Relaxed crystal structures

Sr3RuO5 (P63/mmc), relaxed in r2SCAN:
{"group": "P6_3/mmc", "cell": {"a": 8.068, "c": 5.133}, "sites": [["Sr", "6h", 0.8427, 0.6854, 0.25], ["Ru", "2c", "1/3", "2/3", 0.25], ["O", "2a", 0, 0, 0], ["O", "2d", "1/3", "2/3", 0.75], ["O", "6h", 0.1999, 0.3998, 0.25]]}

Sr3RuO5 (C2/c), relaxed in r2SCAN:
{"group": "I2/a", "cell": {"a": 28.486, "b": 9.679, "c": 6.932, "beta": 124.91}, "sites": [["Ru", "4a", 0, 0, 0], ["Ru", "8f", 0.2062, 0.0009, -0.0034], ["Sr", "8f", 0.1007, 0.0034, -0.0087], ["Sr", "4e", 0.25, 0.3193, 0], ["Sr", "8f", 0.1052, 0.3632, 0.0049], ["Sr", "8f", 0.9704, 0.318, 0.0469], ["Sr", "8f", 0.8166, 0.3241, 0.9644], ["O", "8f", 0.0465, 0.1736, 0.0463], ["O", "8f", 0.0736, 0.8933, 0.2302], ["O", "8f", 0.0013, 0.9364, 0.7228], ["O", "8f", 0.1645, 0.1707, 0.9765], ["O", "8f", 0.1988, 0.9244, 0.2397], ["O", "8f", 0.1311, 0.9096, 0.7465], ["O", "4e", 0.25, 0.8354, 0], ["O", "8f", 0.286, 0.0745, 0.2617]]}

Sr3RuO5 (Immm), relaxed in r2SCAN:
{"group": "Immm", "cell": {"a": 3.858, "b": 5.834, "c": 11.76}, "sites": [["Ru", "2a", 0, 0, 0], ["Sr", "2c", 0.5, 0.5, 0], ["Sr", "4j", 0.5, 0, 0.2109], ["O", "8l", 0, 0.2429, 0.1238], ["O", "2b", 0.5, 0, 0]]}

Sr3RuO5 (C2/c), relaxed in r2SCAN:
{"group": "C2/c", "cell": {"a": 12.361, "b": 5.863, "c": 7.691, "beta": 108.28}, "sites": [["Sr", "4e", 0, 0.4913, 0.25], ["Sr", "8f", 0.2109, 0.0045, 0.856], ["Ru", "4a", 0, 0, 0], ["O", "4e", 0, 0.9347, 0.25], ["O", "8f", 0.121, 0.2425, 0.5402], ["O", "8f", 0.1262, 0.2396, 0.0806]]}

Sr3RuO5 (Pnma), relaxed in r2SCAN:
{"group": "Pnma", "cell": {"a": 12.402, "b": 6.003, "c": 7.544}, "sites": [["Sr", "4c", 0.9137, 0.25, 0.897], ["Sr", "4c", 0.2984, 0.25, 0.1167], ["Sr", "4c", 0.0781, 0.25, 0.3835], ["Ru", "4c", 0.6596, 0.25, 0.7132], ["O", "8d", 0.4409, 0.9714, 0.1947], ["O", "8d", 0.227, 0.5273, 0.3296], ["O", "4c", 0.0946, 0.25, 0.0422]]}

Sr3RuO5 (Pcca), relaxed in r2SCAN:
{"group": "Pcca", "cell": {"a": 5.402, "b": 36.124, "c": 5.401}, "sites": [["Ru", "4c", 0, 0.0901, 0.25], ["Ru", "4c", 0, 0.7298, 0.25], ["Sr", "4c", 0, 0.9638, 0.25], ["Sr", "4c", 0, 0.856, 0.25], ["Sr", "4c", 0, 0.2164, 0.25], ["Sr", "4c", 0, 0.3244, 0.25], ["Sr", "4c", 0, 0.6044, 0.25], ["Sr", "4c", 0, 0.465, 0.25], ["O", "4c", 0, 0.0325, 0.25], ["O", "4c", 0, 0.1477, 0.25], ["O", "4c", 0, 0.7874, 0.25], ["O", "4c", 0, 0.6722, 0.25], ["O", "4c", 0, 0.3952, 0.25], ["O", "4c", 0, 0.5348, 0.25], ["O", "8f", 0.2068, 0.0901, 0.9568], ["O", "8f", 0.2065, 0.7297, 0.9565]]}

Sr3RuO5 (P4/nbm), relaxed in r2SCAN:
{"group": "P4/nbm", "origin": 1, "cell": {"a": 5.4, "c": 18.123}, "sites": [["Ru", "4g", 0, 0, 0.113], ["O", "2a", 0, 0, 0], ["Sr", "2c", 0, 0.5, 0], ["O", "8m", 0.2011, 0.7011, 0.1123], ["O", "4g", 0, 0, 0.226], ["Sr", "4h", 0, 0.5, 0.2192], ["Sr", "4g", 0, 0, 0.3615], ["O", "4h", 0, 0.5, 0.361], ["O", "2b", 0, 0, 0.5], ["Sr", "2d", 0, 0.5, 0.5]]}

Sr3TiO5 (P4/mmm), no spin, relaxed in r2SCAN:
{"group": "P4/mmm", "cell": {"a": 3.843, "c": 8.887}, "sites": [["Sr", "1a", 0, 0, 0], ["Sr", "2h", 0.5, 0.5, 0.2892], ["Ti", "1b", 0, 0, 0.5], ["O", "1c", 0.5, 0.5, 0], ["O", "2e", 0, 0.5, 0.5], ["O", "2g", 0, 0, 0.2754]]}

Sr3TiO5 (C2/c), no spin, relaxed in r2SCAN:
{"group": "I2/a", "cell": {"a": 28.84, "b": 9.666, "c": 6.929, "beta": 125.51}, "sites": [["Ti", "4a", 0, 0, 0], ["Ti", "8f", 0.2033, 0.0018, 0.0038], ["Sr", "8f", 0.1004, 0.0027, -0.0147], ["Sr", "4e", 0.25, 0.3186, 0], ["Sr", "8f", 0.1056, 0.3636, -0.0006], ["Sr", "8f", 0.9705, 0.3166, 0.0503], ["Sr", "8f", 0.815, 0.3269, 0.9567], ["O", "8f", 0.045, 0.1685, 0.0353], ["O", "8f", 0.0731, 0.8991, 0.2245], ["O", "8f", 0.0017, 0.9363, 0.7286], ["O", "8f", 0.1634, 0.1701, 0.9636], ["O", "8f", 0.1985, 0.9258, 0.2401], ["O", "8f", 0.1337, 0.9073, 0.7511], ["O", "4e", 0.25, 0.8448, 0], ["O", "8f", 0.2814, 0.0771, 0.2406]]}

Sr3RuO5 (C2/c), relaxed in HSE06:
{"group": "I2/a", "cell": {"a": 28.517, "b": 9.751, "c": 6.876, "beta": 124.81}, "sites": [["Ru", "4a", 0, 0, 0], ["Ru", "8f", 0.2041, -0.0028, -0.0025], ["Sr", "8f", 0.0999, 0.0059, -0.011], ["Sr", "4e", 0.25, 0.313, 0], ["Sr", "8f", 0.1049, 0.3619, 0.0066], ["Sr", "8f", 0.9702, 0.317, 0.048], ["Sr", "8f", 0.8171, 0.325, 0.9615], ["O", "8f", 0.0453, 0.1722, 0.043], ["O", "8f", 0.0736, 0.895, 0.2283], ["O", "8f", 0.0011, 0.9381, 0.7228], ["O", "8f", 0.1635, 0.1721, 0.9764], ["O", "8f", 0.1982, 0.9239, 0.2379], ["O", "8f", 0.1303, 0.9079, 0.747], ["O", "4e", 0.25, 0.8356, 0], ["O", "8f", 0.285, 0.0726, 0.248]]}

Sr3RuO5 (Pnnm), relaxed in r2SCAN:
{"group": "Pnnm", "cell": {"a": 11.62, "b": 11.662, "c": 3.867}, "sites": [["Sr", "4g", 0.1039, 0.3842, 0], ["Sr", "4g", 0.1224, 0.8283, 0], ["Sr", "4g", 0.3582, 0.5962, 0], ["Ru", "4g", 0.3727, 0.1126, 0], ["O", "2a", 0, 0, 0], ["O", "2d", 0, 0.5, 0.5], ["O", "4g", 0.1261, 0.6089, 0], ["O", "4g", 0.2465, 0.2271, 0], ["O", "4g", 0.263, 0.9792, 0], ["O", "4g", 0.4959, 0.2447, 0]]}
